Relaxed structures from a DFT study of the bcc Mo(110) / 7.5 C atoms per nm² / CsCl-type NiAl(110) junction

They can include metastable forms and reference structures, such as a clean host or a free molecule. Learned potentials proposed many of the starting structures, and made any amorphous part.

One of the parted halves (4 C and 45 Mo atoms), relaxed in r2SCAN with the first 18 atoms held:
49
Lattice="8.3886 0 0 -2.7962 7.9089 0 0 0 33" pbc="T T F"
Mo 0.932 1.318 6.5
Mo 3.728 1.318 6.5
Mo 6.524 1.318 6.5
Mo 0 3.954 6.5
Mo 2.796 3.954 6.5
Mo 5.592 3.954 6.5
Mo -0.932 6.591 6.5
Mo 1.864 6.591 6.5
Mo 4.66 6.591 6.5
Mo 0 0 8.679
Mo 2.796 0 8.679
Mo 5.592 0 8.679
Mo -0.932 2.636 8.679
Mo 1.864 2.636 8.679
Mo 4.66 2.636 8.679
Mo -1.864 5.273 8.679
Mo 0.932 5.273 8.679
Mo 3.728 5.273 8.679
Mo 1.846 6.599 10.84
Mo 4.662 6.597 10.827
Mo 0.941 1.32 10.881
Mo 3.708 1.328 10.869
Mo 6.53 1.327 10.858
Mo 0.003 3.938 10.878
Mo 2.787 3.944 10.867
Mo 5.597 3.938 10.852
Mo -0.933 6.59 10.863
Mo 0.007 0.007 13.016
Mo 5.534 0.006 12.987
Mo 4.696 2.661 13.041
Mo -1.849 5.256 13.047
Mo 0.921 5.283 13.034
Mo 3.701 5.315 13.024
Mo -0.865 2.581 13.094
Mo 1.909 2.687 13.121
Mo -0.027 7.896 13.097
Mo 6.304 1.019 15.218
Mo 0.883 1.124 15.209
Mo 3.728 1.6 15.162
Mo 0.464 4.035 15.237
Mo 1.678 6.636 15.154
Mo 4.551 6.708 15.156
Mo 5.947 3.644 15.309
Mo 3.337 4.381 15.406
Mo -1.278 6.16 15.354
C -0.076 7.779 15.443
C -0.741 2.455 15.538
C 2.084 2.803 15.513
C 5.252 5.221 16.25

One of the parted halves (30 Al, 1 C and 30 Ni atoms), relaxed in r2SCAN with the first 24 atoms held:
61
Lattice="8.3886 0 0 -2.7962 7.9089 0 0 0 33" pbc="T T F"
Ni 1.043 0.442 23.954
Al 7.101 1.101 23.954
Ni 4.771 1.76 23.954
Al 2.441 2.419 23.954
Ni 0.111 3.078 23.954
Al 6.169 3.737 23.954
Ni 3.839 4.396 23.954
Al 1.509 5.056 23.954
Ni -0.821 5.715 23.954
Al 5.237 6.374 23.954
Ni 2.907 7.033 23.954
Al 0.577 7.692 23.954
Al 5.237 0.442 26.009
Ni 2.907 1.101 26.009
Al 0.577 1.76 26.009
Ni 6.635 2.419 26.009
Al 4.305 3.078 26.009
Ni 1.975 3.737 26.009
Al -0.355 4.396 26.009
Ni 5.703 5.056 26.009
Al 3.373 5.715 26.009
Ni 1.043 6.374 26.009
Al -1.287 7.033 26.009
Ni 4.771 7.692 26.009
C 7.1 1.1 17.312
Al 5.221 0.447 17.667
Al 0.59 1.754 17.665
Al 4.22 3.108 17.672
Al -0.319 4.478 17.679
Al 3.334 5.631 17.678
Al -1.205 7.003 17.671
Ni 6.528 2.712 17.789
Ni 4.875 7.398 17.789
Ni 2.906 1.101 17.933
Ni 1.931 3.713 17.938
Ni 5.702 5.055 17.924
Ni 1.084 6.397 17.938
Al 7.1 1.1 19.731
Ni 1.043 0.428 19.826
Ni 4.768 1.774 19.828
Ni 0.097 3.081 19.827
Ni 2.918 7.029 19.828
Al 2.423 2.408 19.884
Al 6.162 3.763 19.882
Ni 3.816 4.381 19.879
Al 1.508 5.055 19.881
Ni -0.799 5.729 19.879
Al 5.243 6.348 19.883
Al 0.592 7.702 19.884
Al 5.24 0.44 21.88
Ni 2.907 1.101 21.943
Al 0.573 1.761 21.879
Ni 6.64 2.401 21.864
Al 4.314 3.072 21.906
Ni 1.989 3.738 21.93
Al -0.356 4.384 21.903
Ni 5.702 5.055 21.919
Al 3.373 5.726 21.903
Ni 1.027 6.373 21.929
Al -1.298 7.039 21.906
Ni 4.765 7.709 21.864

One of the parted halves (6 Al, 5 C, 45 Mo and 6 Ni atoms), relaxed in r2SCAN with the first 18 atoms held:
62
Lattice="8.3886 0 0 -2.7962 7.9089 0 0 0 33" pbc="T T F"
Mo 0.932 1.318 6.5
Mo 3.728 1.318 6.5
Mo 6.524 1.318 6.5
Mo 0 3.954 6.5
Mo 2.796 3.954 6.5
Mo 5.592 3.954 6.5
Mo -0.932 6.591 6.5
Mo 1.864 6.591 6.5
Mo 4.66 6.591 6.5
Mo 0 0 8.679
Mo 2.796 0 8.679
Mo 5.592 0 8.679
Mo -0.932 2.636 8.679
Mo 1.864 2.636 8.679
Mo 4.66 2.636 8.679
Mo -1.864 5.273 8.679
Mo 0.932 5.273 8.679
Mo 3.728 5.273 8.679
Mo 2.772 3.952 10.829
Mo 1.854 6.609 10.823
Mo 0.945 1.297 10.905
Mo 3.707 1.319 10.85
Mo 6.546 1.318 10.867
Mo -0.001 3.926 10.879
Mo 5.609 3.957 10.863
Mo -0.954 6.597 10.869
Mo 4.67 6.585 10.873
Mo 0.803 5.347 12.93
Mo 5.547 0.131 12.991
Mo 4.634 2.732 12.974
Mo 3.628 5.34 13.021
Mo 1.939 2.653 13.125
Mo 0.037 7.904 13.098
Mo -0.832 2.495 13.208
Mo -1.825 5.181 13.185
Mo -2.729 7.794 13.159
C 5.852 1.753 14.332
C 4.957 4.323 14.298
C 2.041 4.49 14.295
C 3.963 6.986 14.298
Mo 0.326 3.915 15.341
Mo 2.128 6.352 15.327
Mo 4.048 1.104 15.364
Mo 1.271 1.346 15.385
Mo -0.722 6.612 15.353
Mo 6.992 0.639 15.619
Mo 3.369 3.639 15.568
Mo 6.173 3.354 15.684
Mo 5.016 5.892 15.664
C -2.344 7.632 16.609
Ni 2.822 5.22 17.496
Ni 1.882 7.679 17.474
Ni 3.724 2.191 17.613
Ni -0.042 1.3 17.697
Al 1.512 3.109 17.709
Ni -0.938 3.704 17.73
Al 0.526 5.658 17.708
Ni -1.812 6.095 17.709
Al 2.278 0.291 17.8
Al 6.001 1.721 18.027
Al 4.987 4.294 17.995
Al 4.261 7.078 18.039

One of the parted halves (6 Al, 5 C, 45 Mo and 6 Ni atoms), relaxed in r2SCAN with the first 18 atoms held:
62
Lattice="8.3886 0 0 -2.7962 7.9089 0 0 0 33" pbc="T T F"
Mo 0.932 1.318 6.5
Mo 3.728 1.318 6.5
Mo 6.524 1.318 6.5
Mo 0 3.954 6.5
Mo 2.796 3.954 6.5
Mo 5.592 3.954 6.5
Mo -0.932 6.591 6.5
Mo 1.864 6.591 6.5
Mo 4.66 6.591 6.5
Mo 0 0 8.679
Mo 2.796 0 8.679
Mo 5.592 0 8.679
Mo -0.932 2.636 8.679
Mo 1.864 2.636 8.679
Mo 4.66 2.636 8.679
Mo -1.864 5.273 8.679
Mo 0.932 5.273 8.679
Mo 3.728 5.273 8.679
Mo 6.52 1.324 10.815
Mo 5.571 3.969 10.847
Mo 4.637 6.587 10.84
Mo 0.951 1.315 10.875
Mo 3.702 1.333 10.859
Mo 2.801 3.939 10.905
Mo 0.023 3.952 10.867
Mo -0.914 6.594 10.861
Mo 1.877 6.554 10.887
Mo 5.471 0.101 12.938
Mo 8.29 0.062 13.034
Mo 7.417 2.744 12.973
Mo -1.882 5.367 12.975
Mo 4.695 2.66 13.058
Mo 0.048 7.815 13.115
Mo 1.953 2.507 13.21
Mo 1.019 5.133 13.211
Mo 3.787 5.267 13.184
C 0.236 1.701 14.307
C -0.667 4.322 14.288
C -1.546 6.995 14.308
C 3.912 7.129 14.285
Mo 5.891 3.755 15.319
Mo 6.86 1.053 15.374
Mo 4.1 1.434 15.371
Mo 2.975 3.917 15.423
Mo 2.173 6.64 15.363
Mo 1.493 0.68 15.614
Mo 0.415 3.25 15.65
Mo -0.451 5.893 15.64
Mo 5.23 6.279 15.563
C 0.552 7.64 16.576
Ni 6.543 2.371 17.46
Ni 4.683 7.705 17.527
Ni 5.707 5.013 17.63
Ni 2.788 1.245 17.729
Ni 1.9 3.696 17.712
Al 3.388 5.65 17.719
Ni 1.051 6.152 17.739
Al 5.139 0.37 17.766
Al 4.301 3.069 17.78
Al 0.427 1.721 17.985
Al -0.477 4.316 18.028
Al -1.336 7.049 17.988

One of the parted halves (24 Al and 24 Ni atoms), relaxed in r2SCAN with the first 24 atoms held:
48
Lattice="8.3886 0 0 -2.7962 7.9089 0 0 0 33" pbc="T T F"
Ni 1.043 0.442 23.954
Al 7.101 1.101 23.954
Ni 4.771 1.76 23.954
Al 2.441 2.419 23.954
Ni 0.111 3.078 23.954
Al 6.169 3.737 23.954
Ni 3.839 4.396 23.954
Al 1.509 5.056 23.954
Ni -0.821 5.715 23.954
Al 5.237 6.374 23.954
Ni 2.907 7.033 23.954
Al 0.577 7.692 23.954
Al 5.237 0.442 26.009
Ni 2.907 1.101 26.009
Al 0.577 1.76 26.009
Ni 6.635 2.419 26.009
Al 4.305 3.078 26.009
Ni 1.975 3.737 26.009
Al -0.355 4.396 26.009
Ni 5.703 5.056 26.009
Al 3.373 5.715 26.009
Ni 1.043 6.374 26.009
Al -1.287 7.033 26.009
Ni 4.771 7.692 26.009
Al 7.102 1.101 19.744
Al 2.442 2.42 19.744
Al 6.17 3.737 19.744
Al 1.51 5.056 19.744
Al 5.238 6.374 19.744
Al 0.578 7.692 19.744
Ni 1.044 0.443 19.97
Ni 4.772 1.76 19.97
Ni 0.112 3.078 19.97
Ni 3.84 4.397 19.97
Ni -0.82 5.715 19.97
Ni 2.908 7.033 19.97
Al 5.238 0.442 21.905
Ni 2.907 1.101 21.924
Al 0.577 1.76 21.905
Ni 6.636 2.419 21.924
Al 4.306 3.078 21.905
Ni 1.976 3.737 21.924
Al -0.355 4.397 21.905
Ni 5.704 5.056 21.924
Al 3.374 5.715 21.905
Ni 1.043 6.374 21.924
Al -1.287 7.033 21.905
Ni 4.772 7.692 21.924
